Relaxed structures from a DFT study of the gas-phase abstraction Ru(EtCp)(dmpd) + CH3 → Ru(CH3C(CH2)CHC(CH2)CH2)(EtCp) + CH4; dmpd: 2,4-dimethylpentadienyl

They can include metastable forms and fragments. Learned potentials proposed many of the starting structures.

A free molecule (14 C, 19 H and 1 Ru atoms, doublet), relaxed in ωB97X-D3(BJ):
34
pbc="F F F"
Ru -0.372 -0.355 -0.525
C -0.117 -2.46 -0.834
H 0.713 -2.811 -1.454
H -1.1 -2.869 -1.091
C 0.167 -2.103 0.517
C -0.893 -1.472 1.233
H -1.92 -1.833 1.11
H -0.665 -1.038 2.212
C 1.582 -2.069 0.994
H 1.954 -2.893 1.612
C 2.34 -1.039 0.599
C 1.655 0.014 -0.237
H 1.739 0.999 0.267
H 2.177 0.143 -1.206
C 3.795 -0.878 0.946
H 4.406 -0.829 0.028
H 3.961 0.069 1.488
H 4.169 -1.706 1.568
C -0.782 2.7 1.401
H -1.037 3.35 2.253
H -0.236 1.823 1.782
H -0.096 3.262 0.747
C -2.039 2.262 0.651
H -2.712 1.723 1.337
H -2.597 3.152 0.307
C -1.765 1.376 -0.536
C -0.731 1.537 -1.519
H 0.03 2.317 -1.529
C -0.884 0.506 -2.505
H -0.269 0.364 -3.392
C -2.041 -0.26 -2.151
H -2.415 -1.129 -2.692
C -2.576 0.267 -0.961
H -3.441 -0.118 -0.42

The reactants' complex (15 C, 23 H and 1 Ru atoms, doublet), relaxed in ωB97X-D3(BJ):
39
pbc="F F F"
Ru -0.211 0.191 0.127
C 1.697 -0.712 -0.266
H 2.436 -0.147 -0.844
H 1.54 -1.735 -0.61
C 1.578 -0.379 1.114
C 2.46 0.679 1.733
H 2.747 1.446 0.998
H 1.977 1.169 2.591
H 3.385 0.203 2.1
C 0.465 -0.919 1.836
H 0.262 -0.441 2.805
C -0.045 -2.317 1.754
C 0.745 -3.36 1.463
H 0.342 -4.377 1.416
H 1.813 -3.229 1.266
C -1.513 -2.486 2.063
H -1.799 -3.546 2.112
H -2.125 -1.989 1.291
H -1.763 -2.012 3.027
C 0.359 1.739 -3.338
H 0.273 1.648 -4.432
H 0.944 2.649 -3.129
H 0.928 0.876 -2.959
C -1.02 1.798 -2.687
H -1.567 2.687 -3.048
H -1.618 0.925 -2.993
C -0.982 1.846 -1.183
C 0.052 2.392 -0.368
H 0.989 2.816 -0.727
C -0.342 2.279 0.995
H 0.24 2.61 1.855
C -1.632 1.666 1.044
H -2.216 1.461 1.94
C -2.023 1.394 -0.298
H -2.96 0.933 -0.612
C -0.77 -1.232 -1.316
H -0.206 -1.155 -2.259
H -0.597 -2.241 -0.908
H -1.844 -1.13 -1.552
